Relaxed structures from a DFT study of the Σ3 (110)/(114)[1-10] asymmetric tilt grain boundary in bcc Ta

They can include metastable forms and reference structures, such as a clean host or a free molecule. Learned potentials proposed many of the starting structures, and made any amorphous part.

One form of the boundary (Ta109), relaxed in r2SCAN:
109
Lattice="7.0106 4.9572 0.0007 -7.0106 4.9572 -0.0006 -4.7276 -0.5199 28.6114" pbc="T T T"
Ta -3.505 2.479 0
Ta 1.16 2.474 0.013
Ta -1.163 4.129 0.042
Ta 3.508 4.132 0.023
Ta 1.163 9.088 0.02
Ta -3.516 4.168 2.332
Ta 1.178 4.164 2.348
Ta -5.835 5.771 2.321
Ta -1.173 5.78 2.322
Ta 3.499 5.779 2.286
Ta -3.503 7.388 2.33
Ta 1.161 7.389 2.325
Ta -1.164 9.118 2.309
Ta -1.166 2.443 2.378
Ta -3.345 2.426 4.544
Ta -5.702 4.091 4.546
Ta 3.335 4.133 4.515
Ta -1.194 7.433 4.536
Ta 1.063 2.431 4.595
Ta -1.156 4.169 4.66
Ta -3.535 5.852 4.937
Ta 1.214 5.975 5.066
Ta -1.18 0.412 5.204
Ta -5.832 5.815 6.929
Ta 3.478 5.782 6.933
Ta -2.656 8.085 6.892
Ta 0.15 8.137 6.914
Ta -1.222 2.643 6.997
Ta -1.18 5.583 6.956
Ta -3.918 3.611 7.087
Ta 1.384 3.711 7.191
Ta -1.206 0.254 8.379
Ta 1.275 6.22 8.51
Ta -3.649 6.154 8.557
Ta -1.193 4.131 9.346
Ta -5.772 4.091 9.366
Ta 3.375 4.083 9.376
Ta -1.195 7.148 9.613
Ta -3.323 1.999 9.825
Ta 0.946 1.993 9.844
Ta -3.514 4.689 10.849
Ta 1.124 4.693 10.812
Ta -8.198 4.662 11.023
Ta -1.188 2.46 11.647
Ta -3.53 7.399 11.591
Ta 1.135 7.396 11.589
Ta -5.82 5.242 12.345
Ta 3.428 5.245 12.318
Ta -1.183 5.279 12.273
Ta -3.521 3.045 13.127
Ta 1.132 3.051 13.126
Ta -1.193 7.976 13.178
Ta -1.183 0.826 13.931
Ta -3.518 5.787 13.933
Ta 1.123 5.796 13.926
Ta -5.848 3.599 14.686
Ta -1.207 3.608 14.679
Ta -3.542 8.569 14.681
Ta -3.532 1.419 15.434
Ta -5.857 6.344 15.486
Ta -1.203 6.35 15.485
Ta -3.541 4.116 16.338
Ta -8.153 4.15 16.294
Ta 1.096 4.153 16.267
Ta -5.859 1.999 17.023
Ta -1.195 1.996 17.021
Ta -3.537 6.935 16.965
Ta 3.473 4.733 17.589
Ta -5.849 4.702 17.8
Ta -1.211 4.706 17.763
Ta -5.671 7.402 18.767
Ta -1.402 7.396 18.787
Ta -3.53 2.247 18.999
Ta -8.1 5.312 19.236
Ta 1.047 5.304 19.246
Ta -3.532 5.264 19.266
Ta -6 3.175 20.102
Ta -1.076 3.241 20.055
Ta -3.519 9.141 20.233
Ta -6.109 5.684 21.421
Ta -0.807 5.784 21.525
Ta -3.503 6.752 21.615
Ta -4.875 1.258 21.698
Ta -2.069 1.31 21.72
Ta -8.203 3.613 21.679
Ta 1.107 3.579 21.683
Ta -3.545 3.811 21.656
Ta -3.545 8.983 23.408
Ta -5.938 3.42 23.546
Ta -1.19 3.543 23.675
Ta -3.569 5.226 23.952
Ta -5.787 6.964 24.016
Ta -3.531 1.962 24.076
Ta -8.06 5.261 24.096
Ta 0.977 5.304 24.066
Ta -1.38 6.969 24.068
Ta -3.558 6.952 26.233
Ta -3.561 0.277 26.303
Ta -5.886 2.006 26.286
Ta -1.222 2.007 26.282
Ta -8.224 3.616 26.326
Ta -3.552 3.615 26.29
Ta 1.111 3.624 26.291
Ta -5.903 5.231 26.264
Ta -1.209 5.227 26.28
Ta -5.888 0.307 28.591
Ta -8.233 5.263 28.589
Ta -3.562 5.266 28.57
Ta -5.885 6.921 28.599

One form of the boundary (Ta112), relaxed in r2SCAN:
112
Lattice="7.0106 4.9572 -0.0018 -7.0106 4.9572 0.0017 -0.0399 -4.4203 29.3836" pbc="T T T"
Ta 3.505 2.479 0
Ta -3.498 4.135 0.01
Ta 5.838 4.137 0.003
Ta -1.164 5.779 0.005
Ta 1.16 7.435 0.003
Ta -1.158 0.858 2.333
Ta -3.509 2.463 2.274
Ta 1.178 2.469 2.298
Ta -5.851 4.096 2.33
Ta 3.512 4.099 2.322
Ta -3.517 5.814 2.345
Ta -1.172 7.424 2.309
Ta -1.164 4.108 2.37
Ta 1.175 5.805 2.356
Ta 1.323 0.781 4.545
Ta 5.825 4.127 4.543
Ta 3.343 5.779 4.519
Ta -3.345 4.073 4.553
Ta 1.068 4.078 4.594
Ta -1.153 5.816 4.659
Ta 3.48 2.553 4.936
Ta 1.211 7.605 5.042
Ta -1.171 2.054 5.205
Ta 0.17 -0.137 6.915
Ta -3.533 2.478 6.931
Ta 1.182 2.502 6.928
Ta 4.376 4.78 6.894
Ta -1.208 4.283 6.995
Ta -1.177 7.23 6.957
Ta -3.886 5.277 7.104
Ta 1.397 5.356 7.179
Ta -1.199 1.898 8.379
Ta -5.729 2.904 8.521
Ta 3.361 2.855 8.551
Ta -1.188 5.77 9.338
Ta 1.244 0.782 9.364
Ta 3.381 5.73 9.365
Ta 5.822 3.832 9.618
Ta -3.323 3.64 9.836
Ta 0.947 3.635 9.848
Ta 3.499 1.371 10.832
Ta 1.13 6.331 10.811
Ta -1.186 1.346 11.022
Ta 1.142 -0.881 11.58
Ta -1.194 4.098 11.631
Ta 3.491 4.076 11.566
Ta -3.579 1.917 12.347
Ta -1.186 6.91 12.282
Ta 1.196 1.923 12.357
Ta -3.518 4.683 13.114
Ta 1.133 4.685 13.101
Ta -1.189 -0.309 13.161
Ta -1.194 2.447 13.928
Ta -5.874 2.457 13.926
Ta 3.497 2.461 13.926
Ta 1.161 0.257 14.69
Ta -1.208 5.237 14.694
Ta 3.482 5.226 14.69
Ta -3.544 3.032 15.458
Ta 1.147 3.047 15.456
Ta 5.827 3.037 15.458
Ta 1.142 5.803 16.222
Ta -1.18 0.808 16.282
Ta 3.471 0.811 16.27
Ta -1.243 3.571 17.027
Ta 3.532 3.576 17.037
Ta 1.138 -1.416 17.101
Ta -3.538 1.418 17.817
Ta 1.147 1.395 17.752
Ta -1.189 6.375 17.803
Ta 1.139 4.148 18.361
Ta -1.177 -0.837 18.573
Ta -3.547 4.123 18.551
Ta -0.994 1.859 19.536
Ta 3.276 1.854 19.548
Ta -5.869 1.662 19.766
Ta 1.141 -0.277 20.045
Ta -3.428 -0.236 20.019
Ta -1.291 4.712 20.02
Ta -3.408 2.639 20.832
Ta 5.682 2.59 20.863
Ta 1.151 3.596 21.004
Ta -1.444 0.138 22.204
Ta 3.839 0.217 22.28
Ta 1.13 -1.736 22.426
Ta 1.161 1.21 22.388
Ta -4.423 0.714 22.49
Ta -1.229 2.992 22.455
Ta 3.486 3.016 22.452
Ta -0.217 5.631 22.468
Ta 1.124 3.44 24.179
Ta -1.258 -2.111 24.342
Ta -3.528 2.941 24.447
Ta 1.106 -0.322 24.724
Ta -5.872 1.367 24.84
Ta -1.115 1.416 24.79
Ta 3.298 1.421 24.831
Ta -1.37 4.713 24.839
Ta -3.39 -0.285 24.864
Ta -1.222 -0.311 27.028
Ta 3.47 -0.321 27.038
Ta 1.117 1.386 27.014
Ta 1.125 -1.93 27.075
Ta -3.559 1.395 27.062
Ta 5.804 1.398 27.053
Ta -1.225 3.025 27.086
Ta 3.462 3.031 27.109
Ta 1.111 4.636 27.05
Ta -1.207 -1.941 29.381
Ta 1.117 -0.285 29.379
Ta -5.885 1.357 29.381
Ta 3.451 1.359 29.373

One form of the boundary (Ta36), relaxed in r2SCAN:
36
Lattice="4.6737 0 0 2.3369 4.9572 0.0063 0 0.3406 28.3197" pbc="T T T"
Ta 0 0 0
Ta 4.674 3.298 0.027
Ta 2.337 3.294 2.321
Ta 4.674 4.98 2.339
Ta 4.674 1.638 2.352
Ta 4.674 3.37 4.596
Ta 2.337 1.636 4.711
Ta 2.337 4.897 4.673
Ta 4.674 1.845 6.689
Ta 4.674 5.018 7.089
Ta 2.337 3.083 7.623
Ta 4.674 0.641 8.905
Ta 4.674 3.48 9.442
Ta 2.337 1.308 10.243
Ta 2.337 4.004 11.069
Ta 4.674 1.83 11.814
Ta 4.674 4.604 12.587
Ta 2.337 2.386 13.401
Ta 4.674 0.188 14.16
Ta 4.674 2.948 14.919
Ta 2.337 0.729 15.732
Ta 2.337 3.504 16.505
Ta 4.674 1.329 17.251
Ta 4.674 4.025 18.076
Ta 2.337 1.854 18.877
Ta 2.337 4.693 19.414
Ta 4.674 2.25 20.697
Ta 2.337 0.316 21.23
Ta 2.337 3.488 21.63
Ta 4.674 0.437 23.646
Ta 4.674 3.697 23.608
Ta 2.337 1.963 23.723
Ta 2.337 0.354 25.98
Ta 4.674 2.039 25.998
Ta 2.337 3.696 25.967
Ta 2.337 2.035 28.292

One form of the boundary (Ta41), relaxed in r2SCAN:
41
Lattice="4.6737 0 0 2.3369 4.9572 -0.0011 0 0.9347 32.2214" pbc="T T T"
Ta 3.505 2.479 0
Ta 5.842 4.114 0.005
Ta 3.505 0.842 2.341
Ta 1.168 2.459 2.346
Ta 3.505 4.122 2.32
Ta 5.842 4.192 4.601
Ta 1.168 0.756 4.671
Ta 3.505 2.456 4.712
Ta 1.168 2.666 6.687
Ta 3.505 0.881 7.083
Ta 3.505 3.907 7.63
Ta 1.168 1.468 8.905
Ta 5.842 4.305 9.441
Ta 3.505 2.131 10.256
Ta 3.505 4.835 11.066
Ta 1.168 2.658 11.815
Ta 3.505 0.466 12.602
Ta 3.505 3.213 13.389
Ta 1.168 1.018 14.167
Ta 5.842 3.764 14.931
Ta 3.505 1.559 15.731
Ta 3.505 4.326 16.491
Ta 1.168 2.12 17.291
Ta 5.842 4.867 18.054
Ta 3.505 2.671 18.833
Ta 3.505 5.418 19.619
Ta 5.842 3.226 20.406
Ta 3.505 1.05 21.156
Ta 3.505 3.753 21.966
Ta 1.168 1.579 22.78
Ta 5.842 4.417 23.316
Ta 3.505 1.978 24.592
Ta 3.505 5.003 25.139
Ta 1.168 3.219 25.534
Ta 3.505 3.429 27.509
Ta 1.168 1.692 27.621
Ta 5.842 5.128 27.551
Ta 3.505 1.762 29.901
Ta 5.842 3.426 29.876
Ta 3.505 5.042 29.881
Ta 1.168 1.771 32.217

The cleaved cell (Ta6), relaxed in r2SCAN:
6
Lattice="2.3369 1.6524 0 -2.3369 1.6524 0 0 0 27.0212" pbc="T T F"
Ta 0.003 1.654 7.768
Ta 0.003 0.002 9.996
Ta 0.003 1.654 12.339
Ta 0.003 0.002 14.682
Ta 0.003 1.654 17.025
Ta 0.003 0.002 19.253

The cleaved cell (Ta18, net moment 0.9 μB), relaxed in r2SCAN:
18
Lattice="4.6737 0 0 2.3369 4.9572 0 0 0 27.0212" pbc="T T F"
Ta 4.671 2.588 7.14
Ta 2.334 0.484 7.775
Ta 2.334 3.257 8.427
Ta 4.671 1.057 9.244
Ta 4.671 3.79 9.945
Ta 2.334 1.619 10.769
Ta 2.334 4.391 11.577
Ta 4.671 2.21 12.369
Ta 2.334 0.006 13.103
Ta 2.334 2.752 13.918
Ta 4.671 0.548 14.652
Ta 4.671 3.325 15.444
Ta 2.334 1.139 16.252
Ta 2.334 3.926 17.076
Ta 4.671 1.701 17.777
Ta 4.671 4.458 18.595
Ta 2.334 2.274 19.246
Ta 4.671 0.171 19.881
